Relaxed structures: Cu2Cr3AsS8

One point defect at a time was put into Cu2Cr3AsS8: S vacancy (next to 3 Cr and 1 Cu); Cr vacancy; As-on-Cr antisite. The perfect cell has 28 atoms. Its lattice was held, and the atoms relaxed.

Cu2Cr3AsS8 (R-3m), spin-polarized, relaxed in PBEsol:
{"group": "R-3m", "cell": {"a": 6.829, "c": 17.281}, "sites": [["As", "3a", 0, 0, 0], ["Cr", "9d", 0, 0.5, 0.5], ["Cu", "6c", 0, 0, 0.3708], ["S", "6c", 0, 0, 0.2416], ["S", "18h", 0.0146, 0.5073, 0.7564]]}

A neutral S vacancy (next to 3 Cr and 1 Cu) in Cu2Cr3AsS8 (R-3m), 28-atom cell, spin-polarized, relaxed in PBEsol:
27
Lattice="-6.829 0 0 3.4145 -5.9141 0 0 3.9428 11.5208" pbc="T T T"
Cu -3.415 -1.971 0.693
S 0 -3.943 1.444
S -3.415 -4.041 1.6
S -5.207 -0.936 1.6
S -1.622 -0.936 1.6
Cr -1.585 -4.858 2.76
Cr 1.585 -4.858 2.76
Cr 0 -2.113 2.76
S -1.629 -3.002 4.19
S 1.629 -3.002 4.19
S -3.415 0.091 4.19
Cu -3.415 -1.971 5.113
As 0 -3.943 5.73
Cu 0 0 6.856
S 0 -2.097 7.312
S -3.415 -1.971 7.345
S -5.013 1.049 7.312
S -1.816 1.049 7.312
Cr -3.415 0.006 8.651
Cr -5.117 2.954 8.651
Cr -1.712 2.954 8.651
S -1.795 -1.036 9.97
S 1.795 -1.036 9.97
S -3.415 1.971 9.971
S 0 2.073 9.97
Cu 0 0 10.757
As -3.415 -1.971 11.517

A neutral S vacancy (next to 3 Cr and 1 Cu) in Cu2Cr3AsS8 (R-3m), 28-atom cell, spin-polarized, relaxed in r2SCAN:
27
Lattice="-6.9622 0 0 3.4811 -6.0294 0 0 4.0196 11.5746" pbc="T T T"
Cu -3.481 -2.01 0.701
S 0 -4.02 1.482
S -3.481 -4.125 1.578
S -5.313 -0.952 1.578
S -1.65 -0.952 1.578
Cr -1.645 -4.969 2.785
Cr 1.645 -4.969 2.785
Cr 0 -2.121 2.785
S -1.657 -3.063 4.222
S 1.657 -3.063 4.222
S -3.481 0.097 4.222
Cu -3.481 -2.01 5.124
As 0 -4.02 5.745
Cu 0 0 6.943
S 0 -2.137 7.32
S -5.112 1.068 7.32
S -1.851 1.068 7.32
S -3.481 -2.01 7.375
Cr -3.481 0.006 8.686
Cr -5.217 3.012 8.686
Cr -1.745 3.012 8.686
S -1.83 -1.056 10.038
S 1.83 -1.056 10.038
S -3.481 2.01 10.009
S 0 2.113 10.038
Cu 0 0 10.819
As -3.481 -2.01 11.551

A neutral Cr vacancy in Cu2Cr3AsS8 (R-3m), 28-atom cell, spin-polarized, relaxed in PBEsol:
{"group": "C2/m", "cell": {"a": 11.828, "b": 6.829, "c": 12.177, "beta": 108.89}, "sites": [["As", "4i", 0.2407, 0.5, 0.7415], ["Cr", "2a", 0, 0, 0], ["Cr", "4e", 0.25, 0.25, 0], ["Cr", "4f", 0.25, 0.25, 0.5], ["Cu", "4i", 0.068, 0.5, 0.1947], ["Cu", "4i", 0.0701, 0, 0.6926], ["S", "4i", 0.1295, 0, 0.8876], ["S", "4i", 0.1337, 0.5, 0.8836], ["S", "4i", 0.1353, 0, 0.3834], ["S", "4i", 0.1436, 0.5, 0.386], ["S", "8j", 0.1249, 0.2595, 0.6117], ["S", "8j", 0.1267, 0.2369, 0.1155]]}

A neutral Cr vacancy in Cu2Cr3AsS8 (R-3m), 28-atom cell, spin-polarized, relaxed in r2SCAN:
{"group": "C2/m", "cell": {"a": 12.059, "b": 6.962, "c": 12.253, "beta": 109.15}, "sites": [["As", "4i", 0.2429, 0, 0.2429], ["Cr", "2d", 0, 0.5, 0.5], ["Cr", "4e", 0.25, 0.25, 0], ["Cr", "4f", 0.25, 0.25, 0.5], ["Cu", "4i", 0.0664, 0, 0.6946], ["Cu", "4i", 0.0721, 0.5, 0.1928], ["S", "4i", 0.1296, 0.5, 0.3884], ["S", "4i", 0.1341, 0, 0.3809], ["S", "4i", 0.1345, 0.5, 0.8808], ["S", "4i", 0.1435, 0, 0.8848], ["S", "8j", 0.1271, 0.2641, 0.6183], ["S", "8j", 0.1276, 0.2389, 0.117]]}

A neutral As-on-Cr antisite in Cu2Cr3AsS8 (R-3m), 28-atom cell, spin-polarized, relaxed in PBEsol:
{"group": "C2/m", "cell": {"a": 11.828, "b": 6.829, "c": 12.177, "beta": 108.89}, "sites": [["As", "2d", 0, 0.5, 0.5], ["As", "4i", 0.2473, 0, 0.2479], ["Cr", "2a", 0, 0, 0], ["Cr", "4e", 0.25, 0.25, 0], ["Cr", "4f", 0.25, 0.25, 0.5], ["Cu", "4i", 0.062, 0, 0.6951], ["Cu", "4i", 0.0626, 0.5, 0.1933], ["S", "4i", 0.1291, 0, 0.8882], ["S", "4i", 0.1342, 0.5, 0.3876], ["S", "4i", 0.1364, 0.5, 0.8845], ["S", "4i", 0.137, 0, 0.3842], ["S", "8j", 0.1249, 0.2403, 0.1152], ["S", "8j", 0.1323, 0.2503, 0.6181]]}

A neutral As-on-Cr antisite in Cu2Cr3AsS8 (R-3m), 28-atom cell, spin-polarized, relaxed in r2SCAN:
{"group": "C2/m", "cell": {"a": 12.059, "b": 6.962, "c": 12.253, "beta": 109.15}, "sites": [["As", "2a", 0, 0, 0], ["As", "4i", 0.2465, 0.5, 0.7464], ["Cr", "2d", 0, 0.5, 0.5], ["Cr", "4e", 0.25, 0.25, 0], ["Cr", "4f", 0.25, 0.25, 0.5], ["Cu", "4i", 0.0615, 0.5, 0.1935], ["Cu", "4i", 0.0621, 0, 0.6924], ["S", "4i", 0.1291, 0.5, 0.3881], ["S", "4i", 0.1323, 0, 0.8874], ["S", "4i", 0.136, 0, 0.3825], ["S", "4i", 0.1369, 0.5, 0.8816], ["S", "8j", 0.1262, 0.261, 0.618], ["S", "8j", 0.1306, 0.2472, 0.1191]]}
